Relaxed surfaces of Li4MgSnGa2O8 (C2/m)

Miller indices refer to the conventional cell with roughly a = 10.3 Å, b = 5.9 Å, c = 5.9 Å, beta = 125.3°. A slab's termination, or an adsorbate's site, needn't be the most stable one. Unless it was free, the lattice is the bulk crystal's, which may come from another functional.

A (100) slab (6 Ga, 12 Li, 3 Mg, 24 O and 3 Sn atoms), relaxed in r2SCAN with the first 16 atoms held:
48
Lattice="5.8868 0 0 0 5.9818 0 0 0 24.9923" pbc="T T F"
O 1.421 1.442 11.378
O 4.466 1.442 11.378
Mg 0 2.955 11.465
Li 2.943 2.955 11.465
Sn 0 5.946 11.465
Li 2.943 5.946 11.465
O 1.421 4.467 11.552
O 4.466 4.467 11.552
O 0 3.111 13.534
O 0 5.859 13.544
Li 1.472 1.441 13.574
Li 4.415 1.441 13.574
O 2.943 3.006 13.604
Ga 1.472 4.432 13.574
Ga 4.415 4.432 13.574
O 2.943 5.754 13.614
O 1.549 4.469 7.188
O 4.338 4.469 7.188
O 1.559 1.526 7.32
O 4.328 1.526 7.32
Sn 2.943 3.042 7.276
Li 0 5.737 7.282
Mg 2.943 5.958 7.321
Li 0 3.036 7.364
O 2.943 0.151 9.349
O 0 0.054 9.378
Ga 1.475 1.48 9.354
Ga 4.412 1.48 9.354
O 0 2.796 9.395
O 2.943 2.895 9.354
Li 1.499 4.468 9.378
Li 4.387 4.468 9.378
Li 0 2.888 15.58
O 1.515 4.402 15.601
O 4.372 4.402 15.601
O 1.519 1.441 15.715
O 4.367 1.441 15.715
Sn 2.943 2.931 15.704
Li 0 5.865 15.684
Mg 2.943 5.91 15.675
Ga 1.404 1.348 17.69
Ga 4.483 1.348 17.69
O 0 0.005 17.795
O 2.943 0.164 17.807
O 2.943 2.803 17.753
Li 1.307 4.382 17.812
Li 4.58 4.382 17.812
O 0 2.65 17.929

A (010) slab (8 Ga, 16 Li, 4 Mg, 32 O and 4 Sn atoms), relaxed in r2SCAN:
64
Lattice="5.9818 0 0 -0.0721 8.4361 0 0 0 26.0936" pbc="T T F"
O 1.452 4.006 7.009
Li 4.562 2.065 7.205
O 2.999 1.116 7.267
Ga 1.699 2.244 7.255
O 4.416 3.87 7.257
Mg 2.948 4.662 8.212
O 0.251 1.872 8.383
Sn 5.915 4.392 8.378
Li 2.956 8.204 8.54
O -0.011 6.356 8.788
Li -0.045 8.319 8.817
O 3.048 6.421 8.88
O 1.552 3.92 9.694
Li 1.51 6.458 9.944
O 4.577 4.313 10.027
Ga 4.489 6.337 10.043
O 1.494 0.195 10.119
Ga 1.241 2.123 10.144
O 4.488 0.027 10.165
Li 4.445 2.429 10.456
Li 2.891 4.302 11.376
Sn 2.978 0.061 11.535
O 2.799 2.153 11.485
Mg 5.926 0.04 11.635
O 0.026 2.143 11.573
Li 5.79 4.329 11.616
O 2.956 6.426 11.649
O 5.708 6.434 11.639
Li 1.369 6.286 12.842
O 1.479 0.183 12.954
Ga 1.407 2.179 13.042
O 4.328 8.428 13.041
O 1.373 4.21 13.052
O 4.434 4.401 13.14
Ga 4.362 6.397 13.052
Li 4.396 2.068 13.252
O 0.002 2.208 14.444
Li 2.835 0.111 14.478
O 2.753 2.216 14.455
Mg 2.899 4.258 14.458
O 2.981 6.361 14.52
Sn 5.933 4.279 14.558
O 5.753 6.371 14.608
Li 5.917 0.084 14.718
Li 1.418 6.647 15.638
O 1.461 4.246 15.929
O 4.448 4.413 15.975
Ga 4.196 6.341 15.95
O 1.622 0.095 16.067
Ga 1.534 2.119 16.05
Li 4.537 2.24 16.15
O 4.507 8.138 16.4
O 0.093 2.203 17.214
O 3.016 2.138 17.306
Li 2.982 4.101 17.277
Li 0.001 3.986 17.553
Sn 2.96 0.174 17.715
O 3.206 6.09 17.71
Mg 5.975 0.444 17.882
O -0.028 5.334 18.826
Ga 4.654 6.462 18.838
O 1.389 8.088 18.837
Li 1.535 6.283 18.889
O 4.407 8.225 19.084

A (11-1) slab (6 Ga, 12 Li, 3 Mg, 24 O and 3 Sn atoms), relaxed in r2SCAN with the first 16 atoms held:
48
Lattice="5.9318 0 0 0.031 5.968 0 0 0 24.9799" pbc="T T F"
Li 2.937 0.065 11.404
Sn 5.902 0.065 11.404
O 4.523 1.585 11.428
Li 2.952 3.049 11.404
Ga 5.918 3.049 11.404
O 1.381 4.514 11.38
O 4.499 4.527 11.356
O 1.406 1.572 11.453
O 0.03 2.965 13.38
O 0.001 0.176 13.453
Ga 1.447 1.59 13.502
Mg 4.413 1.59 13.502
Li 1.462 4.574 13.502
Li 4.428 4.574 13.502
O 2.864 0.215 13.624
O 2.892 3.004 13.551
O 4.271 1.481 7.001
O 1.677 4.624 7.112
O 1.589 1.513 7.168
Sn 2.957 3.027 7.177
O 4.356 4.562 7.24
Li 5.959 5.889 7.216
Ga 2.952 0.1 7.368
Li 5.887 2.597 7.441
O 3.003 3.121 9.216
Mg 1.478 4.517 9.334
Ga 4.458 4.513 9.339
O 3.028 5.921 9.259
O 5.884 5.917 9.309
Li 1.539 1.561 9.421
O 5.866 3.123 9.366
Li 4.382 1.553 9.467
O 1.481 1.603 15.516
Ga 2.911 0.117 15.628
O 4.294 1.584 15.551
O 1.554 4.634 15.589
O 4.358 4.615 15.552
Li 5.879 0.151 15.702
Sn 2.923 3.107 15.655
Li 5.894 3.151 15.696
O 3.002 0.001 17.565
Ga 4.531 4.663 17.608
O 5.82 0.054 17.75
Li 4.411 1.586 17.733
O 3.008 3.28 17.678
O 5.84 3.287 17.715
Mg 1.418 4.668 17.713
Li 1.021 1.651 17.753

A (310) slab (10 Ga, 20 Li, 5 Mg, 40 O and 5 Sn atoms), relaxed in r2SCAN with the first 28 atoms held:
80
Lattice="5.9818 0 0 2.9549 9.7859 0 0 0 27.0365" pbc="T T F"
Sn 2.991 2.656 11.573
Mg 5.982 2.656 11.573
Li 4.468 7.549 11.573
Ga 7.459 7.549 11.573
O 4.469 1.336 12.107
O 2.799 6.238 12.244
O 6.033 6.234 12.235
O 1.512 1.412 12.264
Li 0 0 12.842
Li 2.991 0 12.842
Ga 1.477 4.893 12.842
Li 4.468 4.893 12.842
O 6.138 3.548 13.44
O 2.904 3.552 13.449
O 7.424 8.374 13.42
O 4.467 8.449 13.577
Ga 1.477 2.237 14.111
Li 4.468 2.237 14.111
Mg 2.955 7.13 14.111
Sn 5.946 7.13 14.111
O 7.424 5.811 14.644
O 2.799 0.926 14.781
O 6.033 0.922 14.772
O 4.467 5.886 14.802
Li 2.955 4.474 15.379
Li 5.946 4.474 15.379
Ga 4.432 9.367 15.379
Li 7.423 9.367 15.379
O 3.007 6.709 7.285
O 5.859 6.698 7.303
Li 7.408 5.664 7.397
Ga 4.464 5.642 7.889
Li 2.909 0.588 8.17
Li 6.065 0.71 8.169
O 3.282 4.166 8.265
O 5.925 4.36 8.445
O 4.419 9.291 8.517
O 7.461 9.35 8.518
Sn 2.962 7.912 8.876
Mg 5.933 7.904 8.944
Li 1.589 3.54 9.039
Ga 4.598 3.203 9.158
O 3.11 1.77 9.704
O 5.784 1.802 9.662
O 4.424 6.649 9.666
O 7.472 6.764 9.794
Li 6.021 5.42 10.246
Ga 4.49 0.369 10.343
Li 1.539 0.204 10.426
Li 3.029 5.451 10.438
O 2.862 8.869 10.915
O 6.099 8.865 10.95
O 4.47 3.931 10.979
O 1.522 3.986 11.057
O 1.444 3.068 16.005
O 3.089 8.02 15.979
O 5.862 8.026 16
O 4.472 3.081 16.218
Ga 4.426 6.693 16.632
Li 7.468 6.82 16.619
Mg 2.927 1.797 16.676
Sn 5.984 1.793 16.706
O 1.442 0.444 17.159
O 3.024 5.388 17.256
O 5.769 5.382 17.261
O 4.469 0.544 17.494
Li 1.4 4.354 17.532
Li 2.935 8.797 17.826
Li 5.986 8.783 17.884
Ga 4.441 4.112 17.985
O 4.392 7.52 18.481
O 3.044 2.739 18.576
O 5.827 2.689 18.614
O 7.443 7.591 18.632
Ga 4.358 1.562 19.13
Mg 5.937 6.253 19.134
Sn 2.866 6.258 19.177
Li 1.499 3.259 19.681
O 4.402 5.073 19.674
O 7.389 5.079 19.756
